Relaxed structures from a DFT study of interstitial C in Ge4Se3S (P-1)

They can include metastable forms and reference structures, such as a clean host or a free molecule. Learned potentials proposed many of the starting structures, and made any amorphous part.

A periodic cell (CGe32S8Se24, charge -1, atomic moments summing to 0.6 μB), relaxed in r2SCAN+rVV10:
65
Lattice="-11.7588 0.0165 -0.0215 3.5389 -2.9523 -10.8487 -3.7098 -11.5476 0.0072" pbc="T T T"
Ge -1.013 -7.738 -9.621
Ge -6.956 -7.64 -9.574
Ge -11.696 -13.45 -9.521
Ge -5.825 -13.454 -9.542
Ge -3.418 -10.678 -9.43
Ge -9.294 -10.489 -9.403
Se -1.088 -5.208 -9.36
Ge -4.337 -4.935 -9.395
Ge 1.442 -4.839 -9.411
Se -8.291 -13.914 -9.267
Se -3.512 -8.132 -9.333
Se -9.469 -7.942 -9.287
Se -2.445 -13.821 -9.249
Se -5.943 -10.937 -9.224
Se -0.06 -10.94 -9.205
Se -6.916 -5.139 -9.236
C -3.772 -5.373 -7.454
S -2.975 -10.989 -7.068
S -8.88 -10.734 -7.078
Se -0.66 -8.03 -7.072
Se -6.445 -7.923 -7.085
S -10.099 -5.116 -7.098
Se -1.727 -2.352 -7.076
Se -7.549 -2.239 -7.04
Ge -3.91 -7.406 -6.944
Ge -1.773 -4.938 -6.94
Ge -9.917 -7.49 -6.767
Ge -4.978 -1.861 -6.807
Ge 0.793 -1.888 -6.758
Ge -12.354 -10.547 -6.74
Ge -6.521 -10.462 -6.741
Ge -7.457 -4.81 -6.75
S -4.857 -4.436 -6.492
Ge -10.225 -9.773 -4.182
Ge -4.36 -9.753 -4.194
Ge -7.914 -6.925 -4.179
Ge -2.038 -6.933 -4.23
Ge -11.297 -3.974 -4.205
Ge -8.97 -1.183 -4.197
Ge -3.127 -1.166 -4.147
Ge -5.416 -3.983 -3.989
Se -4.311 -12.296 -3.871
Se -11.27 -6.517 -3.899
Se -10.172 -12.312 -3.824
S -7.84 -9.352 -3.846
S -1.972 -9.352 -3.85
Se -5.383 -6.524 -3.823
S -8.911 -3.585 -3.816
S -3.042 -3.573 -3.742
Se -10.765 -9.367 -1.684
Se -4.869 -9.386 -1.678
Se -8.347 -6.476 -1.662
Se -2.446 -6.489 -1.679
Se -11.826 -3.593 -1.689
Se -9.423 -0.689 -1.7
Se -3.543 -0.683 -1.641
Ge -13.285 -9.703 -1.496
Ge -7.396 -9.698 -1.462
Se -5.973 -3.594 -1.507
Ge -10.85 -6.841 -1.384
Ge -2.572 -3.958 -1.39
Ge -8.5 -3.941 -1.425
Ge -0.16 -1.082 -1.371
Ge -4.936 -6.868 -1.335
Ge -6.043 -1.055 -1.298
